Relaxed structures: YIr6Ge3Si

One point defect at a time was put into YIr6Ge3Si: Ge vacancy; Ir vacancy (12-fold site). The perfect cell has 33 atoms. Its lattice was held, and the atoms relaxed.

A neutral Ge vacancy in YIr6Ge3Si (P-6m2), 33-atom cell, relaxed in r2SCAN:
32
Lattice="-7.1156 0 -3.8533 3.5578 6.1623 -3.8533 3.5578 -6.1623 -3.8533" pbc="T T T"
Ir -1.424 -3.278 -7.717
Si -3.548 -2.079 -7.693
Si 3.554 -2.052 -7.707
Y 0.031 -0.018 -7.707
Ir -3.555 0.361 -7.695
Ir 3.585 0.361 -7.725
Ir -2.09 2.898 -7.718
Ir 2.127 2.872 -7.696
Ge -1.372 -4.96 -5.797
Ir -3.521 -3.695 -5.776
Ir 3.515 -3.669 -5.779
Ge 0.052 -2.494 -5.763
Ir -2.118 -1.266 -5.784
Ir 2.156 -1.255 -5.763
Ir 4.962 -1.254 -5.771
Ir -4.964 -1.242 -5.78
Ge -5.072 1.2 -5.779
Ge -2.084 1.206 -5.784
Ge 2.073 1.183 -5.758
Ge 5.029 1.202 -5.775
Ir 0.009 2.492 -5.789
Ge -3.546 3.776 -5.802
Ge 3.54 3.792 -5.78
Ir -1.393 4.923 -5.796
Ir 1.377 4.953 -5.781
Y 3.371 -6.041 -3.937
Ir 1.484 -3.307 -3.862
Si -3.531 -2.05 -3.867
Ir 2.097 2.897 -3.853
Y -0.198 0.101 -3.77
Ir -3.51 0.368 -3.844
Ir -2.078 2.877 -3.835

A neutral Ge vacancy in YIr6Ge3Si (P-6m2), 33-atom cell, relaxed in PBEsol:
32
Lattice="-7.0879 0 -3.8437 3.5439 6.1383 -3.8437 3.5439 -6.1383 -3.8437" pbc="T T T"
Ir -1.424 -3.266 -7.699
Si -3.539 -2.072 -7.677
Si 3.539 -2.043 -7.687
Y 0.025 -0.015 -7.687
Ir -3.542 0.361 -7.676
Ir 3.573 0.368 -7.711
Ir -2.084 2.887 -7.699
Ir 2.116 2.866 -7.676
Ge -1.368 -4.936 -5.78
Ir -3.51 -3.677 -5.761
Ir 3.486 -3.667 -5.766
Ge 0.046 -2.486 -5.752
Ir -2.114 -1.259 -5.77
Ir 4.934 -1.257 -5.759
Ir -4.94 -1.24 -5.766
Ir 2.148 -1.25 -5.752
Ge -5.049 1.198 -5.764
Ge -2.073 1.203 -5.768
Ge 5.009 1.194 -5.763
Ir 0.012 2.494 -5.772
Ge -3.534 3.753 -5.782
Ge 3.526 3.774 -5.767
Ir -1.388 4.903 -5.779
Ir 1.375 4.952 -5.765
Ge 2.071 1.183 -5.749
Y 3.386 -6.034 -3.912
Ir 1.471 -3.299 -3.859
Si -3.519 -2.037 -3.854
Y -0.17 0.085 -3.775
Ir -3.495 0.375 -3.829
Ir -2.076 2.86 -3.82
Ir 2.09 2.886 -3.844

A neutral Ir vacancy (12-fold site) in YIr6Ge3Si (P-6m2), 33-atom cell, relaxed in r2SCAN:
32
Lattice="-7.1156 0 -3.8533 3.5578 6.1623 -3.8533 3.5578 -6.1623 -3.8533" pbc="T T T"
Y -0.015 -0.024 -11.519
Ir -1.457 -3.253 -7.71
Si -3.597 -2.035 -7.651
Y 0.002 -0.001 -7.707
Ir 3.561 0.35 -7.7
Ir -2.126 2.917 -7.696
Ir 2.089 2.888 -7.703
Ge 1.488 -4.967 -5.78
Ge -1.489 -4.946 -5.774
Ir 3.589 -3.722 -5.752
Ir -3.569 -3.631 -5.787
Ge -0.019 -2.4 -5.786
Ir -2.197 -1.256 -5.773
Ir 4.949 -1.245 -5.754
Ge -4.992 1.129 -5.776
Ge -2.072 1.175 -5.785
Ge 2.086 1.205 -5.789
Ge 5.063 1.207 -5.775
Ir -0.005 2.499 -5.806
Ge -3.558 3.753 -5.771
Ge 3.642 3.758 -5.784
Ir -1.397 4.931 -5.813
Ir 1.46 4.915 -5.807
Ir 2.147 -1.255 -5.747
Ir 1.428 -3.254 -3.862
Si -3.594 -2.03 -3.909
Y 0.013 0.025 -3.894
Ir 3.527 0.383 -3.864
Ir -2.081 2.903 -3.86
Ir 2.099 2.897 -3.853
Si 0.01 4.102 -3.853
Ir -3.584 0.39 -3.844

A neutral Ir vacancy (12-fold site) in YIr6Ge3Si (P-6m2), 33-atom cell, relaxed in PBEsol:
32
Lattice="-7.0879 0 -3.8437 3.5439 6.1383 -3.8437 3.5439 -6.1383 -3.8437" pbc="T T T"
Y -0.025 -0.018 -11.485
Ir -1.454 -3.248 -7.692
Y 0 0 -7.687
Ir 3.547 0.35 -7.681
Ir -2.116 2.899 -7.673
Ir 2.086 2.883 -7.683
Si -3.589 -2.026 -7.628
Ge -1.482 -4.925 -5.758
Ge 1.482 -4.948 -5.766
Ir -3.556 -3.616 -5.769
Ge -0.02 -2.392 -5.774
Ir -2.191 -1.251 -5.762
Ge -4.982 1.091 -5.762
Ge -2.068 1.175 -5.77
Ge 2.083 1.206 -5.776
Ge 5.036 1.203 -5.761
Ir -0.003 2.495 -5.794
Ge -3.547 3.731 -5.756
Ge 3.652 3.769 -5.769
Ir -1.39 4.91 -5.795
Ir 1.452 4.891 -5.792
Ir 3.578 -3.703 -5.739
Ir 2.141 -1.251 -5.736
Ir 4.926 -1.245 -5.738
Ir 1.424 -3.247 -3.856
Si -3.584 -2.017 -3.904
Y 0.003 0.031 -3.89
Ir 3.519 0.383 -3.858
Ir -2.074 2.892 -3.85
Ir -3.564 0.391 -3.831
Ir 2.097 2.881 -3.844
Si 0.014 4.084 -3.844
